Relaxed surfaces of YSi4Na2Ir4 (I4/mmm)

Miller indices refer to the conventional cell with roughly a = 4.1 Å, c = 23.4 Å. A slab's termination, or an adsorbate's site, needn't be the most stable one. Unless it was free, the lattice is the bulk crystal's, which may come from another functional.

A (001) slab (4 Ir, 2 Na, 4 Si and 1 Y atoms), relaxed in r2SCAN:
11
Lattice="4.0855 0 0 0 4.0855 0 0 0 24.9602" pbc="T T F"
Na 0 0 7.677
Si 2.043 2.043 8.786
Ir 2.043 0 10.047
Ir 0 2.043 10.047
Si 0 0 11.263
Y 2.043 2.043 12.48
Si 0 0 13.697
Ir 2.043 0 14.913
Ir 0 2.043 14.913
Si 2.043 2.043 16.174
Na 0 0 17.283

A (100) slab (24 Ir, 12 Na, 24 Si and 6 Y atoms), relaxed in r2SCAN:
66
Lattice="4.0855 0 0 0 23.4203 0 0 0 25.5137" pbc="T T F"
Na 2.043 4.469 7.087
Na 2.043 18.951 7.087
Si 2.043 1.269 7.314
Si 2.043 8.655 7.344
Si 2.043 14.765 7.344
Si 2.043 22.151 7.314
Y 2.043 11.71 7.462
Ir 0 2.284 7.642
Ir 0 21.136 7.642
Ir 0 9.49 7.824
Ir 0 13.931 7.824
Y 0 0 9.354
Si 0 3.65 9.536
Na 0 7.014 9.454
Na 0 16.406 9.454
Si 0 19.77 9.536
Ir 2.043 2.447 9.569
Ir 2.043 20.974 9.569
Ir 2.043 9.369 9.825
Ir 2.043 14.051 9.825
Si 0 10.503 9.887
Si 0 12.917 9.887
Si 2.043 1.231 11.58
Ir 0 2.43 11.611
Na 2.043 4.859 11.596
Na 2.043 18.561 11.596
Ir 0 20.99 11.611
Si 2.043 22.189 11.58
Si 2.043 8.042 11.808
Y 2.043 11.71 11.839
Si 2.043 15.378 11.808
Ir 0 9.249 11.893
Ir 0 14.171 11.893
Ir 2.043 2.461 13.62
Ir 2.043 20.959 13.62
Y 0 0 13.675
Si 0 3.668 13.706
Si 0 19.752 13.706
Na 0 6.851 13.918
Ir 2.043 9.28 13.903
Si 0 10.479 13.934
Si 0 12.941 13.934
Ir 2.043 14.14 13.903
Na 0 16.569 13.918
Si 2.043 1.207 15.627
Si 2.043 22.213 15.627
Ir 0 2.341 15.688
Ir 0 21.079 15.688
Ir 0 9.263 15.944
Ir 0 14.157 15.944
Si 2.043 8.06 15.978
Si 2.043 15.36 15.978
Na 2.043 4.696 16.06
Na 2.043 18.725 16.06
Y 2.043 11.71 16.16
Ir 2.043 2.22 17.69
Ir 2.043 21.2 17.69
Ir 2.043 9.426 17.872
Ir 2.043 13.994 17.872
Y 0 0 18.052
Si 0 3.055 18.17
Si 0 10.441 18.2
Si 0 12.979 18.2
Si 0 20.365 18.17
Na 0 7.241 18.427
Na 0 16.179 18.427

A (114) slab (16 Ir, 8 Na, 16 Si and 4 Y atoms), relaxed in r2SCAN:
44
Lattice="5.7778 0 0 2.8889 13.058 0 0 0 24.9792" pbc="T T F"
Na 2.889 3.086 6.496
Si 5.778 3.287 7.712
Si 2.889 11.046 8.113
Na 5.778 6.475 8.585
Ir 1.442 1.758 8.652
Ir 4.336 1.758 8.652
Y 5.778 12.205 8.656
Ir 4.344 9.43 8.868
Ir 7.211 9.43 8.868
Si 5.778 0.075 9.303
Si 2.889 7.635 9.327
Si 2.889 2.113 10.429
Si 5.778 9.573 10.686
Na 5.778 3.114 10.855
Ir 1.45 0.33 11.215
Ir 4.328 0.33 11.215
Na 2.889 5.015 11.225
Ir 4.337 7.765 11.233
Ir 7.218 7.765 11.233
Y 2.889 10.614 11.172
Si 5.778 5.988 11.909
Si 5.778 11.651 11.902
Si 5.778 0.679 13.07
Si 2.889 8.074 13.078
Ir 4.329 11.96 13.746
Ir 7.226 11.96 13.746
Na 2.889 1.652 13.754
Ir 1.45 6.337 13.764
Ir 4.328 6.337 13.764
Y 5.778 9.111 13.807
Na 5.778 3.552 14.124
Si 2.889 10.151 14.293
Si 2.889 4.554 14.55
Si 5.778 6.592 15.676
Si 5.778 12.089 15.652
Ir 4.322 10.294 16.111
Ir 7.233 10.294 16.111
Ir 1.442 4.908 16.327
Ir 4.336 4.908 16.327
Y 2.889 7.519 16.323
Na 5.778 0.192 16.394
Si 5.778 8.678 16.866
Si 5.778 3.38 17.267
Na 2.889 3.581 18.483

A (101) slab (12 Ir, 6 Na, 12 Si and 3 Y atoms), relaxed in r2SCAN with the first 11 atoms held:
33
Lattice="4.0855 0 0 -2.0427 11.887 0 0 0 26.8277" pbc="T T F"
Na 0 6.076 11.675
Ir 2.043 8.44 12.087
Si 0 9.629 12.295
Si 2.043 0.151 12.715
Ir 0 1.341 12.922
Na 2.043 3.705 13.335
Si 2.043 6.838 13.881
Ir 0 8.089 14.099
Y 2.043 10.483 14.517
Ir 2.043 0.99 14.935
Si 0 2.241 15.153
Na 0 7.5 7.209
Si 0 10.396 8.058
Ir 2.043 9.348 8.221
Si 2.043 0.991 8.498
Ir 0 1.936 8.99
Na 2.043 4.247 9.055
Si 2.043 7.635 9.811
Ir 0 8.814 10.087
Y 2.043 11.262 10.305
Ir 2.043 1.702 10.93
Si 0 2.9 11.106
Na 0 5.426 15.95
Ir 2.043 7.8 16.1
Si 0 8.946 16.275
Si 0 11.321 16.68
Ir 0 0.563 16.925
Na 2.043 2.838 17.888
Ir 0 7.526 18.084
Si 2.043 6.584 18.36
Y 2.043 9.606 18.804
Ir 2.043 0.066 18.881
Si 0 0.636 19.537

A (118) slab (20 Ir, 10 Na, 20 Si and 5 Y atoms), relaxed in r2SCAN:
55
Lattice="5.7778 0 0 2.8889 16.4517 0 0 0 26.1978" pbc="T T F"
Na 5.778 5.607 7.498
Si 2.889 9.835 8.331
Si 2.889 6.216 8.431
Ir 1.441 8.065 8.554
Ir 4.337 8.065 8.554
Y 5.778 10.753 9.171
Na 2.889 3.167 9.48
Si 2.889 14.916 9.48
Na 5.778 15.786 9.729
Ir 4.34 13.203 9.973
Ir 7.216 13.203 9.973
Si 2.889 11.418 10.113
Si 5.778 3.849 10.336
Ir 1.448 5.749 10.302
Ir 4.329 5.749 10.302
Si 5.778 7.631 10.316
Y 2.889 8.467 11.127
Na 5.778 0.867 11.445
Si 5.778 13.034 11.783
Ir 4.338 11.094 12
Ir 7.218 11.094 12
Si 5.778 9.244 12.126
Ir 1.448 3.613 12.216
Ir 4.33 3.613 12.216
Si 2.889 5.496 12.184
Si 2.889 1.694 12.303
Na 2.889 13.763 12.542
Y 5.778 6.306 13.099
Na 5.778 15.301 13.656
Si 2.889 10.918 13.895
Si 2.889 7.116 14.014
Ir 4.33 8.999 13.982
Ir 7.226 8.999 13.982
Si 5.778 3.368 14.072
Ir 1.44 1.518 14.198
Ir 4.338 1.518 14.198
Si 2.889 16.03 14.415
Na 5.778 11.745 14.753
Y 2.889 4.145 15.071
Si 5.778 4.981 15.882
Ir 1.448 6.863 15.896
Ir 4.329 6.863 15.896
Si 5.778 8.763 15.862
Si 2.889 1.195 16.085
Ir 4.327 15.86 16.225
Ir 7.229 15.86 16.225
Na 2.889 13.278 16.469
Na 2.889 9.445 16.718
Si 5.778 14.148 16.718
Y 5.778 1.859 17.026
Ir 1.441 4.547 17.644
Ir 4.337 4.547 17.644
Si 2.889 6.396 17.767
Si 2.889 2.777 17.867
Na 5.778 7.005 18.7

A (301) slab (32 Ir, 16 Na, 32 Si and 8 Y atoms), relaxed in r2SCAN with the first 34 atoms held:
88
Lattice="4.0855 0 0 -2.0427 35.1898 0 0 0 25.9917" pbc="T T F"
Na 0 6.631 10.983
Ir 2.043 9.027 11.123
Si 0 10.233 11.193
Si 0 12.674 11.335
Ir 2.043 13.88 11.405
Na 0 16.275 11.544
Si 0 19.45 11.729
Ir 2.043 20.717 11.802
Y 0 23.144 11.943
Ir 2.043 25.57 12.084
Si 0 26.837 12.158
Na 0 30.012 12.343
Ir 2.043 32.408 12.482
Si 0 33.613 12.552
Si 2.043 0.865 12.694
Ir 0 2.071 12.764
Na 2.043 4.466 12.904
Si 2.043 7.641 13.088
Ir 0 8.908 13.162
Y 2.043 11.335 13.303
Ir 0 13.761 13.444
Si 2.043 15.028 13.518
Na 2.043 18.203 13.702
Ir 0 20.599 13.842
Si 2.043 21.804 13.912
Si 2.043 24.246 14.054
Ir 0 25.451 14.124
Na 2.043 27.847 14.263
Si 2.043 31.022 14.448
Ir 0 32.289 14.521
Y 2.043 34.715 14.662
Ir 2.043 1.952 14.804
Si 0 3.219 14.877
Na 0 6.394 15.062
Si 0 20.528 7.196
Y 0 23.507 7.593
Si 0 26.557 7.662
Ir 2.043 21.177 7.777
Na 0 30.685 7.782
Ir 2.043 25.672 8.057
Na 2.043 4.341 8.331
Si 0 33.824 8.259
Si 2.043 1.153 8.405
Ir 2.043 32.8 8.527
Si 2.043 8.494 8.626
Ir 0 2.138 8.792
Y 2.043 11.599 8.958
Si 2.043 14.72 9
Ir 0 9.272 9.127
Na 2.043 18.541 9.111
Ir 0 13.866 9.394
Ir 0 20.913 9.777
Si 2.043 22.064 9.89
Na 2.043 28.01 9.916
Si 2.043 24.472 10.021
Ir 0 25.63 10.062
Si 2.043 31.33 10.327
Y 2.043 34.964 10.391
Ir 0 32.527 10.452
Ir 2.043 2.187 10.734
Si 0 3.392 10.75
Ir 2.043 8.841 15.195
Si 0 10 15.221
Si 0 12.412 15.354
Ir 2.043 13.558 15.475
Si 0 19.262 15.841
Na 0 15.879 15.915
Ir 2.043 20.468 15.867
Y 0 22.868 16.211
Ir 2.043 25.311 16.154
Si 0 26.513 16.291
Ir 2.043 32.301 16.422
Ir 0 1.698 16.676
Na 0 29.99 16.661
Si 0 33.34 16.756
Si 2.043 0.637 16.905
Ir 0 8.808 17.183
Na 2.043 3.855 17.388
Ir 0 13.294 17.469
Si 2.043 7.934 17.568
Y 2.043 11.032 17.657
Ir 0 20.493 17.811
Si 2.043 14.108 17.972
Ir 0 25.002 18.07
Si 2.043 21.476 18.209
Na 2.043 18.33 18.314
Si 2.043 23.982 18.358
Na 2.043 26.941 18.885

A (102) slab (24 Ir, 12 Na, 24 Si and 6 Y atoms), relaxed in r2SCAN with the first 30 atoms held:
66
Lattice="4.0855 0 0 0 24.8047 0 0 0 28.8918" pbc="T T F"
Ir 2.043 6.07 11.926
Ir 2.043 18.473 11.926
Si 2.043 12.531 12.016
Si 0 7.211 12.324
Na 2.043 1.196 12.389
Y 0 20.767 12.726
Si 0 9.519 13.129
Na 2.043 15.534 13.064
Si 2.043 4.199 13.436
Ir 2.043 10.66 13.527
Ir 2.043 23.062 13.527
Ir 0 5.397 13.854
Ir 0 17.8 13.854
Si 0 24.261 13.945
Na 0 12.925 14.317
Si 2.043 18.94 14.252
Y 2.043 7.692 14.655
Na 0 2.459 14.993
Si 2.043 21.249 15.058
Si 0 15.928 15.365
Ir 0 9.987 15.456
Ir 0 22.389 15.456
Ir 2.043 4.724 15.783
Ir 2.043 17.127 15.783
Si 2.043 11.186 15.874
Si 0 5.865 16.181
Na 2.043 24.655 16.246
Y 0 19.421 16.584
Na 2.043 14.188 16.921
Si 0 8.174 16.987
Si 0 19.707 7.426
Ir 2.043 20.135 8.182
Y 0 22.443 8.662
Na 2.043 17.33 8.911
Si 2.043 6.635 9.354
Si 0 0.534 9.639
Ir 2.043 24.36 9.735
Ir 0 19.305 10.02
Ir 0 7.112 10.082
Na 0 14.073 10.381
Na 0 4.104 10.543
Si 2.043 20.344 10.471
Y 2.043 9.417 10.633
Si 2.043 22.615 11.241
Si 0 17.352 11.416
Ir 0 23.711 11.613
Ir 0 11.437 11.755
Si 2.043 2.874 17.297
Ir 2.043 9.286 17.377
Ir 2.043 21.717 17.362
Ir 0 16.539 17.612
Ir 0 4.023 17.671
Si 0 22.825 17.843
Si 2.043 17.473 18.205
Na 0 11.422 18.334
Y 2.043 6.21 18.732
Si 2.043 19.794 19.047
Na 0 1.193 19.115
Ir 0 20.848 19.087
Ir 0 8.53 19.303
Ir 2.043 3.452 19.543
Si 2.043 9.6 19.755
Si 0 4.305 20.184
Na 2.043 22.462 20.438
Si 0 6.655 21.033
Ir 2.043 7.722 21.086
